Relaxed structures: amorphous Ca0.5La0.5O1.07N0.12 on 4H-SiC

The learned potential PET-MAD made the insulator by melting and quenching. DFT then relaxed each cell, the stacks only partly.

A periodic stack with two interfaces, and hydrogen caps where the channel is cut (C120Ca22H24La22N6O58Si120), relaxed in r2SCAN:
372
Lattice="9.2284 5.328 0 -9.2284 5.328 0 0 0 49.4283" pbc="T T T"
Si 1.472 2.63 0.018
Si -1.527 8.016 0
Si -1.577 2.671 0.058
Si 0.004 5.294 0.285
C 1.541 9.753 0.547
C -0.035 1.76 0.645
C 3.065 1.777 0.569
C 4.618 4.432 0.59
C -4.583 4.473 0.565
C 7.695 4.453 0.6
C -3.063 7.125 0.621
C 3.074 7.072 0.598
C 6.122 7.094 0.617
C -1.55 4.426 0.711
C 1.563 4.403 0.651
C -0.01 7.111 0.672
Si -0.007 1.766 2.518
Si -4.607 4.45 2.481
Si 1.546 4.433 2.545
Si 4.617 4.441 2.49
Si 7.69 4.444 2.495
Si -6.153 7.101 2.488
Si -3.077 7.109 2.507
Si 3.08 7.095 2.497
Si 6.145 7.096 2.503
Si 1.54 9.765 2.475
Si -1.544 4.438 2.567
Si -0.004 7.107 2.552
C -1.538 0.888 3.142
C 1.538 0.888 3.142
C -6.152 3.552 3.142
C -3.076 3.552 3.142
C 0 3.552 3.142
C 3.076 3.552 3.142
C 6.152 3.552 3.142
C -4.614 6.216 3.142
C -1.538 6.216 3.142
C 1.538 6.216 3.142
C 4.614 6.216 3.142
C 0 8.88 3.142
Si -1.538 0.888 5.036
Si 1.538 0.888 5.036
Si -6.152 3.552 5.036
Si -3.076 3.552 5.036
Si 0 3.552 5.036
Si 3.076 3.552 5.036
Si 6.152 3.552 5.036
Si -4.614 6.216 5.036
Si -1.538 6.216 5.036
Si 1.538 6.216 5.036
Si 4.614 6.216 5.036
Si 0 8.88 5.036
C -3.076 1.776 5.666
C 0 1.776 5.666
C 3.076 1.776 5.666
C -7.69 4.44 5.666
C -4.614 4.44 5.666
C -1.538 4.44 5.666
C 1.538 4.44 5.666
C 4.614 4.44 5.666
C 7.69 4.44 5.666
C -3.076 7.104 5.666
C 0 7.104 5.666
C 3.076 7.104 5.666
Si -3.076 1.776 7.554
Si 0 1.776 7.554
Si 3.076 1.776 7.554
Si -7.69 4.44 7.554
Si -4.614 4.44 7.554
Si -1.538 4.44 7.554
Si 1.538 4.44 7.554
Si 4.614 4.44 7.554
Si 7.69 4.44 7.554
Si -3.076 7.104 7.554
Si 0 7.104 7.554
Si 3.076 7.104 7.554
C 0 0 8.178
C -4.614 2.664 8.178
C -1.538 2.664 8.178
C 1.538 2.664 8.178
C 4.614 2.664 8.178
C -6.152 5.328 8.178
C -3.076 5.328 8.178
C 0 5.328 8.178
C 3.076 5.328 8.178
C 6.152 5.328 8.178
C -1.538 7.992 8.178
C 1.538 7.992 8.178
Si 0 0 10.071
Si -4.614 2.664 10.071
Si -1.538 2.664 10.071
Si 1.538 2.664 10.071
Si 4.614 2.664 10.071
Si -6.152 5.328 10.071
Si -3.076 5.328 10.071
Si 0 5.328 10.071
Si 3.076 5.328 10.071
Si 6.152 5.328 10.071
Si -1.538 7.992 10.071
Si 1.538 7.992 10.071
C -3.076 1.776 10.702
C 0 1.776 10.702
C 3.076 1.776 10.702
C -7.69 4.44 10.702
C -4.614 4.44 10.702
C -1.538 4.44 10.702
C 1.538 4.44 10.702
C 4.614 4.44 10.702
C 7.69 4.44 10.702
C -3.076 7.104 10.702
C 0 7.104 10.702
C 3.076 7.104 10.702
H -3.076 1.776 11.772
H 0 1.776 11.772
H 3.076 1.776 11.772
H -7.69 4.44 11.772
H -4.614 4.44 11.772
H -1.538 4.44 11.772
H 1.538 4.44 11.772
H 4.614 4.44 11.772
H 7.69 4.44 11.772
H -3.076 7.104 11.772
H 0 7.104 11.772
H 3.076 7.104 11.772
H -3.076 1.776 15.632
H 0 1.776 15.632
H 3.076 1.776 15.632
H -7.69 4.44 15.632
H -4.614 4.44 15.632
H -1.538 4.44 15.632
H 1.538 4.44 15.632
H 4.614 4.44 15.632
H 7.69 4.44 15.632
H -3.076 7.104 15.632
H 0 7.104 15.632
H 3.076 7.104 15.632
C -3.076 1.776 16.702
C 0 1.776 16.702
C 3.076 1.776 16.702
C -7.69 4.44 16.702
C -4.614 4.44 16.702
C -1.538 4.44 16.702
C 1.538 4.44 16.702
C 4.614 4.44 16.702
C 7.69 4.44 16.702
C -3.076 7.104 16.702
C 0 7.104 16.702
C 3.076 7.104 16.702
Si 0 0 17.333
Si -4.614 2.664 17.333
Si -1.538 2.664 17.333
Si 1.538 2.664 17.333
Si 4.614 2.664 17.333
Si -6.152 5.328 17.333
Si -3.076 5.328 17.333
Si 0 5.328 17.333
Si 3.076 5.328 17.333
Si 6.152 5.328 17.333
Si -1.538 7.992 17.333
Si 1.538 7.992 17.333
C 0 0 19.227
C -4.614 2.664 19.227
C -1.538 2.664 19.227
C 1.538 2.664 19.227
C 4.614 2.664 19.227
C -6.152 5.328 19.227
C -3.076 5.328 19.227
C 0 5.328 19.227
C 3.076 5.328 19.227
C 6.152 5.328 19.227
C -1.538 7.992 19.227
C 1.538 7.992 19.227
Si -3.076 1.776 19.85
Si 0 1.776 19.85
Si 3.076 1.776 19.85
Si -7.69 4.44 19.85
Si -4.614 4.44 19.85
Si -1.538 4.44 19.85
Si 1.538 4.44 19.85
Si 4.614 4.44 19.85
Si 7.69 4.44 19.85
Si -3.076 7.104 19.85
Si 0 7.104 19.85
Si 3.076 7.104 19.85
C -3.076 1.776 21.738
C 0 1.776 21.738
C 3.076 1.776 21.738
C -7.69 4.44 21.738
C -4.614 4.44 21.738
C -1.538 4.44 21.738
C 1.538 4.44 21.738
C 4.614 4.44 21.738
C 7.69 4.44 21.738
C -3.076 7.104 21.738
C 0 7.104 21.738
C 3.076 7.104 21.738
Si -1.538 0.888 22.369
Si 1.538 0.888 22.369
Si -6.152 3.552 22.369
Si -3.076 3.552 22.369
Si 0 3.552 22.369
Si 3.076 3.552 22.369
Si 6.152 3.552 22.369
Si -4.614 6.216 22.369
Si -1.538 6.216 22.369
Si 1.538 6.216 22.369
Si 4.614 6.216 22.369
Si 0 8.88 22.369
C -1.538 0.888 24.262
C 1.538 0.888 24.262
C -6.152 3.552 24.262
C -3.076 3.552 24.262
C 0 3.552 24.262
C 3.076 3.552 24.262
C 6.152 3.552 24.262
C -4.614 6.216 24.262
C -1.538 6.216 24.262
C 1.538 6.216 24.262
C 4.614 6.216 24.262
C 0 8.88 24.262
Si -0.001 1.781 24.9
Si 3.073 1.781 24.911
Si -7.685 4.444 24.893
Si -4.617 4.434 24.861
Si -1.536 4.433 24.859
Si 1.539 4.448 24.901
Si 4.605 4.44 24.941
Si 7.693 4.441 24.92
Si -3.078 7.105 24.867
Si 0.006 7.104 24.89
Si 3.075 7.101 24.903
Si 6.158 7.091 24.893
C -4.63 4.411 26.734
C -1.528 4.414 26.73
C -3.075 7.114 26.748
C 0.002 1.802 26.787
C 3.071 1.792 26.817
C -7.671 4.459 26.774
C 1.529 4.474 26.788
C 0.013 7.105 26.778
C 3.076 7.113 26.791
C 6.17 7.071 26.769
C 4.591 4.437 26.89
C -1.523 9.766 26.855
Si -3.082 5.295 27.219
Si 0.05 0.041 27.419
Si -1.553 2.659 27.42
Si 1.522 2.721 27.423
Si -6.123 5.335 27.403
Si -0.031 5.323 27.385
Si -1.525 7.956 27.39
Si 1.549 8.023 27.4
Si 4.647 7.96 27.373
Si 6.148 5.321 27.483
Si 3.025 5.371 27.512
Si -4.603 7.954 27.471
O 0.166 0.126 29.047
O -4.457 2.607 28.981
O -5.981 5.335 29.038
O -0.225 5.314 29.023
O -1.557 7.78 29.04
O 1.553 8.083 29.045
O -1.632 2.735 29.051
O 1.457 2.864 29.056
O -4.464 7.783 29.113
O 6.145 5.284 29.151
O 2.894 5.46 29.161
La -2.815 6.153 30.119
Ca -5.857 3.531 30.247
Ca -1.259 9.637 30.151
Ca 4.381 4.288 30.281
La 1.77 1.171 30.547
Ca -3.082 1.877 30.503
Ca -0.291 3.545 30.486
La 0.916 6.577 30.598
O -0.974 5.468 31.668
O -0.297 8.315 31.659
O -6.753 4.737 31.826
O -0.278 1.645 32.012
N -3.942 3.56 32.169
O -3.534 7.138 32.285
O 2.767 2.517 32.358
N 5.35 5.292 32.48
La -4.965 5.392 33.115
O 1.89 6.907 33.174
Ca 1.165 9.088 33.187
Ca 4.223 7.137 33.298
La -1.447 7.176 33.306
Ca 7.591 5.745 33.353
La 4.379 3.531 33.633
Ca 1.189 2.073 33.971
Ca -2.016 3.789 34.226
O -0.817 9.196 34.349
O -7.113 5.282 34.713
O -0.826 5.652 35.039
O 2.317 3.846 35.188
O -3.788 4.861 35.165
La 1.474 6.053 35.238
N -1.033 1.681 35.347
O 4.028 7.024 35.635
O 5.367 3.245 35.925
Ca 0.301 10.089 35.982
Ca -5.726 4.194 36.165
La 5.72 5.767 36.53
O 1.466 8.124 36.679
La -3.101 6.466 36.763
La 3.176 3.214 37.418
N -5.47 6.147 37.513
La -0.613 2.095 37.605
O 4.145 5.199 38.015
O -2.814 2.129 38.102
Ca 3.055 7.112 38.113
O -0.352 10.438 38.3
Ca -0.021 8.133 38.356
N -4.679 6.777 38.596
O 1.003 3.464 38.697
O -1.472 6.456 38.667
O -5.592 3.424 39.51
O 1.359 6.891 39.507
La -6.368 5.522 39.702
La 0.03 5.175 40.093
La -3.355 2.812 40.303
Ca -3.105 6.736 40.3
Ca 8.168 4.888 40.758
O -2.291 4.759 41.197
Ca 2.29 7.905 41.329
O -8.022 4.64 41.368
O 6.914 6.503 41.482
O -2.156 8.394 41.623
O -5.045 6.278 41.824
O 0.855 6.124 42.181
O -4.774 2.791 42.279
La 4.987 3.123 43.079
La -7.194 6.047 43.222
Ca -0.845 7.377 43.236
La -3.783 4.698 43.325
Ca 5.772 6.68 43.424
O 2.62 2.914 43.734
La 1.947 5.253 44
O -2.867 7.184 44.396
N 4.539 4.953 44.564
O -5.749 4.969 44.689
O 0.467 0.492 44.866
O -2.953 3.043 44.867
O 0.627 7.26 44.991
O 0.613 4.231 45.545
La -0.695 2.178 46.103
La 1.461 9.557 46.342
La 2.882 3.057 46.383
Ca -2.883 8.756 46.439
Ca -4.201 4.496 46.6
Ca 4.588 6.294 46.578
La -0.257 6.13 46.826
O -0.011 0.092 47.71
O 3.001 5.125 47.715
O -6.125 5.342 47.688
O 6.154 5.287 47.723
O -4.553 7.988 47.736
O 1.292 2.639 47.809
O -4.727 2.744 47.783
O -2.672 5.474 47.788
O 1.407 7.719 47.795
O -1.401 7.987 47.791
O -1.663 2.831 47.882
Si -6.14 5.332 49.341
Si -0.016 0.012 49.353
Si -4.632 2.682 49.407
Si 3.071 5.284 49.369
Si 6.159 5.325 49.367
Si -2.988 5.372 49.391
Si 1.535 7.936 49.418
Si -4.596 7.987 49.397

A periodic stack with two interfaces, and hydrogen caps where the channel is cut (C120Ca22H24La22N6O58Si120), relaxed in r2SCAN:
372
Lattice="9.2284 5.328 0 -9.2284 5.328 0 0 0 50.8378" pbc="T T T"
Si -1.553 2.607 0.025
Si -6.112 5.321 0.017
Si 3.083 5.327 0.036
Si 1.533 2.628 0.458
C -0.003 7.068 0.477
C -4.592 4.447 0.646
C -1.541 4.4 0.619
C 1.537 4.423 0.645
C 7.672 4.441 0.588
C -3.109 7.109 0.564
C 3.085 7.112 0.601
C 1.547 9.757 0.585
C -0.003 1.729 0.655
C 4.602 4.448 0.66
C -6.146 7.088 0.688
C 6.138 7.09 0.651
Si -0.004 7.095 2.442
Si -4.607 4.436 2.51
Si -1.544 4.438 2.495
Si 4.62 4.444 2.52
Si -3.08 7.108 2.476
Si 3.082 7.111 2.494
Si 6.143 7.104 2.512
Si -1.542 9.764 2.486
Si 1.539 9.756 2.486
Si -0.008 1.76 2.566
Si 1.536 4.447 2.561
Si -6.142 7.096 2.577
C -1.538 0.888 3.142
C 1.538 0.888 3.142
C -6.152 3.552 3.142
C -3.076 3.552 3.142
C 0 3.552 3.142
C 3.076 3.552 3.142
C 6.152 3.552 3.142
C -4.614 6.216 3.142
C -1.538 6.216 3.142
C 1.538 6.216 3.142
C 4.614 6.216 3.142
C 0 8.88 3.142
Si -1.538 0.888 5.036
Si 1.538 0.888 5.036
Si -6.152 3.552 5.036
Si -3.076 3.552 5.036
Si 0 3.552 5.036
Si 3.076 3.552 5.036
Si 6.152 3.552 5.036
Si -4.614 6.216 5.036
Si -1.538 6.216 5.036
Si 1.538 6.216 5.036
Si 4.614 6.216 5.036
Si 0 8.88 5.036
C -3.076 1.776 5.666
C 0 1.776 5.666
C 3.076 1.776 5.666
C -7.69 4.44 5.666
C -4.614 4.44 5.666
C -1.538 4.44 5.666
C 1.538 4.44 5.666
C 4.614 4.44 5.666
C 7.69 4.44 5.666
C -3.076 7.104 5.666
C 0 7.104 5.666
C 3.076 7.104 5.666
Si -3.076 1.776 7.554
Si 0 1.776 7.554
Si 3.076 1.776 7.554
Si -7.69 4.44 7.554
Si -4.614 4.44 7.554
Si -1.538 4.44 7.554
Si 1.538 4.44 7.554
Si 4.614 4.44 7.554
Si 7.69 4.44 7.554
Si -3.076 7.104 7.554
Si 0 7.104 7.554
Si 3.076 7.104 7.554
C 0 0 8.178
C -4.614 2.664 8.178
C -1.538 2.664 8.178
C 1.538 2.664 8.178
C 4.614 2.664 8.178
C -6.152 5.328 8.178
C -3.076 5.328 8.178
C 0 5.328 8.178
C 3.076 5.328 8.178
C 6.152 5.328 8.178
C -1.538 7.992 8.178
C 1.538 7.992 8.178
Si 0 0 10.071
Si -4.614 2.664 10.071
Si -1.538 2.664 10.071
Si 1.538 2.664 10.071
Si 4.614 2.664 10.071
Si -6.152 5.328 10.071
Si -3.076 5.328 10.071
Si 0 5.328 10.071
Si 3.076 5.328 10.071
Si 6.152 5.328 10.071
Si -1.538 7.992 10.071
Si 1.538 7.992 10.071
C -3.076 1.776 10.702
C 0 1.776 10.702
C 3.076 1.776 10.702
C -7.69 4.44 10.702
C -4.614 4.44 10.702
C -1.538 4.44 10.702
C 1.538 4.44 10.702
C 4.614 4.44 10.702
C 7.69 4.44 10.702
C -3.076 7.104 10.702
C 0 7.104 10.702
C 3.076 7.104 10.702
H -3.076 1.776 11.772
H 0 1.776 11.772
H 3.076 1.776 11.772
H -7.69 4.44 11.772
H -4.614 4.44 11.772
H -1.538 4.44 11.772
H 1.538 4.44 11.772
H 4.614 4.44 11.772
H 7.69 4.44 11.772
H -3.076 7.104 11.772
H 0 7.104 11.772
H 3.076 7.104 11.772
H -3.076 1.776 15.632
H 0 1.776 15.632
H 3.076 1.776 15.632
H -7.69 4.44 15.632
H -4.614 4.44 15.632
H -1.538 4.44 15.632
H 1.538 4.44 15.632
H 4.614 4.44 15.632
H 7.69 4.44 15.632
H -3.076 7.104 15.632
H 0 7.104 15.632
H 3.076 7.104 15.632
C -3.076 1.776 16.702
C 0 1.776 16.702
C 3.076 1.776 16.702
C -7.69 4.44 16.702
C -4.614 4.44 16.702
C -1.538 4.44 16.702
C 1.538 4.44 16.702
C 4.614 4.44 16.702
C 7.69 4.44 16.702
C -3.076 7.104 16.702
C 0 7.104 16.702
C 3.076 7.104 16.702
Si 0 0 17.333
Si -4.614 2.664 17.333
Si -1.538 2.664 17.333
Si 1.538 2.664 17.333
Si 4.614 2.664 17.333
Si -6.152 5.328 17.333
Si -3.076 5.328 17.333
Si 0 5.328 17.333
Si 3.076 5.328 17.333
Si 6.152 5.328 17.333
Si -1.538 7.992 17.333
Si 1.538 7.992 17.333
C 0 0 19.227
C -4.614 2.664 19.227
C -1.538 2.664 19.227
C 1.538 2.664 19.227
C 4.614 2.664 19.227
C -6.152 5.328 19.227
C -3.076 5.328 19.227
C 0 5.328 19.227
C 3.076 5.328 19.227
C 6.152 5.328 19.227
C -1.538 7.992 19.227
C 1.538 7.992 19.227
Si -3.076 1.776 19.85
Si 0 1.776 19.85
Si 3.076 1.776 19.85
Si -7.69 4.44 19.85
Si -4.614 4.44 19.85
Si -1.538 4.44 19.85
Si 1.538 4.44 19.85
Si 4.614 4.44 19.85
Si 7.69 4.44 19.85
Si -3.076 7.104 19.85
Si 0 7.104 19.85
Si 3.076 7.104 19.85
C -3.076 1.776 21.738
C 0 1.776 21.738
C 3.076 1.776 21.738
C -7.69 4.44 21.738
C -4.614 4.44 21.738
C -1.538 4.44 21.738
C 1.538 4.44 21.738
C 4.614 4.44 21.738
C 7.69 4.44 21.738
C -3.076 7.104 21.738
C 0 7.104 21.738
C 3.076 7.104 21.738
Si -1.538 0.888 22.369
Si 1.538 0.888 22.369
Si -6.152 3.552 22.369
Si -3.076 3.552 22.369
Si 0 3.552 22.369
Si 3.076 3.552 22.369
Si 6.152 3.552 22.369
Si -4.614 6.216 22.369
Si -1.538 6.216 22.369
Si 1.538 6.216 22.369
Si 4.614 6.216 22.369
Si 0 8.88 22.369
C -1.538 0.888 24.262
C 1.538 0.888 24.262
C -6.152 3.552 24.262
C -3.076 3.552 24.262
C 0 3.552 24.262
C 3.076 3.552 24.262
C 6.152 3.552 24.262
C -4.614 6.216 24.262
C -1.538 6.216 24.262
C 1.538 6.216 24.262
C 4.614 6.216 24.262
C 0 8.88 24.262
Si -1.539 4.44 24.764
Si 1.547 4.437 24.843
Si 0.001 1.766 24.883
Si 3.075 1.779 24.926
Si -7.682 4.439 24.933
Si 4.615 4.44 24.922
Si -4.62 4.451 24.925
Si -3.078 7.099 24.941
Si -0.002 7.121 24.875
Si 3.081 7.107 24.913
Si 6.144 7.107 24.867
Si -1.544 9.762 24.956
C -1.506 4.439 26.607
C 1.532 4.446 26.736
C -3.105 1.813 26.763
C -0.011 1.774 26.825
C 3.055 1.813 26.813
C -7.674 4.448 26.824
C 4.602 4.446 26.806
C -4.607 4.465 26.805
C -3.057 7.069 26.841
C -0.008 7.142 26.814
C 3.078 7.097 26.785
C 7.679 4.449 26.882
Si -0.009 5.353 26.989
Si -1.566 2.697 27.113
Si -4.65 2.703 27.45
Si 3.054 5.328 27.439
Si 1.516 2.7 27.454
Si -2.984 5.24 27.453
Si -9.201 5.312 27.502
Si -6.136 5.373 27.488
Si 6.102 5.379 27.471
Si -4.597 7.989 27.461
Si 1.573 7.993 27.48
Si -1.566 7.979 27.568
N -2.513 4.787 29.028
O 2.791 5.215 29.038
O 5.99 5.624 29.049
O 1.343 2.913 29.055
O -9.096 5.383 29.133
O -6.096 5.479 29.108
O 1.594 7.913 29.078
O -4.549 7.952 29.067
O 4.541 8.023 29.058
O -1.504 7.955 29.189
Ca 7.516 4.706 30.19
Ca 0.506 4.884 30.17
Ca -4.202 6.101 30.268
Ca -7.179 4.178 30.539
Ca 3.242 6.801 30.455
Ca 3.339 3.54 30.552
Ca 0.679 1.621 30.737
La -3.057 3.192 30.717
Ca -0.997 7.114 31.388
O 1.165 6.569 31.571
O -1.378 1.684 31.672
O -5.067 4.107 31.671
O -1.706 4.934 31.775
O 1.261 3.583 31.853
O 4.04 5.247 31.927
O -4.794 7.403 32.089
O -1.615 9.075 32.18
O -7.894 5.495 32.336
Ca 5.559 3.939 32.849
Ca -0.665 3.421 32.981
Ca 2.191 5.29 33.104
Ca 8.463 5.46 33.368
La -5.837 5.815 33.359
O -0.821 2.071 34.798
O 6.327 4.887 34.82
O 2.443 4.516 35.24
N -5.967 6.812 35.528
Ca 1.202 2.704 35.746
La 4.391 3.573 35.904
La 6.3 6.891 35.864
O 4.572 5.981 37.194
O 0.555 3.885 37.618
O -2.196 2.382 37.879
O 3.631 3.233 38.017
La -1.468 5.105 38.017
Ca -5.949 6.288 37.988
La 2.428 5.302 38.117
O -3.59 6.026 38.569
Ca -0.114 2.133 38.796
O -8.14 5.542 38.775
O -0.043 6.84 38.81
Ca -0.327 9.148 38.982
Ca 5.596 6.477 39.196
Ca -3.959 8.208 39.533
O 6.862 4.628 39.646
O -1.451 4.688 40.188
N 3.393 5.413 40.291
N -5.65 6.628 40.653
La -3.777 5.285 40.819
O 0.606 2.46 40.896
La -7.695 5.685 41.235
La -0.34 6.561 41.198
O -3.641 2.72 41.288
O 0.057 8.968 41.283
Ca 2.611 3.362 41.378
O -2.59 7.302 41.413
Ca -1.311 3.054 41.83
La 7.069 4.476 42.035
La 3.708 6.778 42.048
O 1.456 6.636 43.046
O -1.137 4.914 43.216
O -0.967 1.161 43.284
N 5.084 5.416 43.416
O -7.277 5.021 43.559
O 2.32 3.164 43.731
O -1.603 8.513 43.842
La 0.613 8.602 44.157
Ca -2.796 1.659 44.379
La 0.855 4.882 44.54
La -2.363 6.476 44.534
La 1.065 1.334 44.898
La 4.303 3.866 44.857
O -0.264 6.656 45.639
O -3.178 5.055 46.164
O 0.279 9.923 46.196
O 0.145 3.288 46.262
O -3.322 8.224 46.311
O 2.798 4.975 46.356
O 6.317 6.587 46.547
O 2.599 1.505 46.75
La 7.436 4.669 47.472
La -1.913 3.621 47.579
La -4.361 6.513 47.693
La 4.296 6.447 47.805
Ca -7.502 4.822 47.91
La 1.896 3.488 47.975
La -0.025 6.875 47.959
N 0.057 4.91 49.007
O -1.649 8.074 49.109
O 1.66 8.056 49.077
O -0.025 10.604 49.147
O -4.51 2.775 49.196
O 4.247 2.809 49.226
O -2.953 5.282 49.163
O 5.952 5.345 49.184
O -1.451 2.352 49.286
O 2.975 5.29 49.252
O -5.983 5.489 49.263
Si -0.022 5.203 50.697
Si 1.577 7.993 50.739
Si -4.584 2.697 50.823
Si 4.557 2.713 50.814
Si -3.056 5.306 50.792
Si 6.111 5.335 50.815
Si -1.583 8.003 50.76
Si -0.007 10.616 50.773
